Relaxed structures: I-42d AgAlTe2(110) on I-42d AgGaTe2(110)

1 cell of AgAlTe2(110) on 1 of AgGaTe2(110), with [1-11] along [1-11]; the film is strained by +0.3% and −0.3% in the plane and +0.1% along its normal. The learned potential PET-MAD placed the film on the substrate, for up to three pairs of terminations. DFT then relaxed up to 6 Å on each side of the interface, with the rest of the substrate held and the rest of the film rigid, and the same atoms of each slab alone.

The interface (19 Ag, 9 Al, 10 Ga and 38 Te atoms), relaxed in r2SCAN+rVV10:
76
Lattice="7.5084 0 0 -2.1894 7.1821 0 0 0 56" pbc="T T F"
Te -1.161 6.201 7.298
Te 3.776 2.854 7.908
Ga 6.065 3.987 8.445
Ag 3.167 0.155 8.521
Ag -1.96 6.928 9.853
Te 0.125 2.63 10.019
Ga 2.579 3.597 10.111
Te 2.801 6.217 10.219
Te 3.825 2.63 12.243
Ga 3.754 0 12.322
Ag -1.095 3.591 12.322
Te -0.93 6.348 12.401
Te 2.824 6.348 14.477
Ga 0 0 14.556
Te 0.07 2.63 14.636
Ag 2.659 3.591 14.556
Te -1.024 6.221 16.712
Ag 3.754 0 16.791
Ga -1.095 3.591 16.791
Te 3.919 2.757 16.87
Te 0.165 2.757 18.946
Ag 0 0 19.025
Ga 2.659 3.591 19.025
Te 2.73 6.221 19.104
Te 3.825 2.63 21.18
Ga 3.754 0 21.259
Ag -1.095 3.591 21.259
Te -0.93 6.348 21.339
Te 2.826 6.349 23.405
Ga 0.002 0.001 23.49
Ag 2.669 3.581 23.502
Te 0.066 2.633 23.584
Te -1.016 6.225 25.636
Ag 3.776 0 25.729
Ga -1.092 3.597 25.734
Te 3.921 2.765 25.824
Te 0.168 2.757 27.88
Ga 2.659 3.597 27.968
Ag -2.173 7.17 27.96
Te 2.723 6.226 28.064
Te 3.836 2.634 30.111
Al 3.753 0.011 30.204
Ag -1.065 3.59 30.208
Te -0.927 6.368 30.309
Te 2.828 6.36 32.345
Ag 2.683 3.578 32.444
Al -0.004 0.012 32.451
Te 0.066 2.635 32.556
Te -1.033 6.226 34.593
Al -1.095 3.603 34.699
Ag 1.58 7.18 34.681
Te 3.924 2.774 34.792
Te 0.166 2.778 36.844
Ag -0.002 0.011 36.925
Al 2.659 3.602 36.932
Te 2.718 6.224 37.024
Te 3.818 2.634 39.082
Al 3.753 0.012 39.175
Ag -1.092 3.606 39.175
Te -0.93 6.374 39.262
Te 2.826 6.369 41.328
Al -0.001 0.01 41.416
Ag 2.657 3.602 41.41
Te 0.059 2.633 41.508
Te -1.031 6.225 43.566
Ag 3.757 0.015 43.659
Te 3.919 2.783 43.746
Al -1.096 3.603 43.66
Te 0.203 2.705 45.74
Al 2.639 3.682 45.884
Te 2.86 6.307 45.976
Ag -1.78 7.053 46.151
Ag 6.068 4.092 47.438
Al 3.208 0.216 47.452
Te 3.673 2.704 48.062
Te -0.93 6.444 48.706

The strained slab of I-42d AgAlTe2(110) alone (9 Ag, 9 Al and 18 Te atoms), relaxed in r2SCAN+rVV10:
36
Lattice="7.5084 0 0 -2.1894 7.1821 0 0 0 33.6" pbc="T T F"
Te 3.783 2.63 7.26
Te -1.044 6.502 7.914
Al 3.395 0.496 8.528
Ag 5.865 3.815 8.534
Ag 2.943 3.257 9.799
Te 2.785 6.215 9.983
Al 7.416 0.022 10.086
Te 0.144 2.642 10.238
Te -1.063 6.247 12.22
Al -1.071 3.624 12.337
Ag 1.567 7.172 12.304
Te 3.939 2.781 12.395
Te 0.169 2.777 14.474
Ag 0.001 0.01 14.556
Al 2.662 3.6 14.562
Te 2.721 6.223 14.654
Te 3.822 2.633 16.712
Al 3.756 0.011 16.805
Ag -1.089 3.605 16.805
Te -0.927 6.373 16.892
Al 0.002 0.009 19.046
Ag 2.661 3.601 19.04
Te 2.829 6.368 18.959
Te 0.062 2.632 19.138
Te -1.027 6.224 21.197
Ag 3.76 0.014 21.29
Al -1.093 3.602 21.29
Te 3.922 2.782 21.377
Te 0.206 2.704 23.37
Al 2.643 3.681 23.514
Te 2.863 6.306 23.607
Ag -1.776 7.052 23.781
Al 3.211 0.215 25.082
Ag 6.071 4.091 25.068
Te 3.676 2.703 25.692
Te -0.927 6.443 26.336
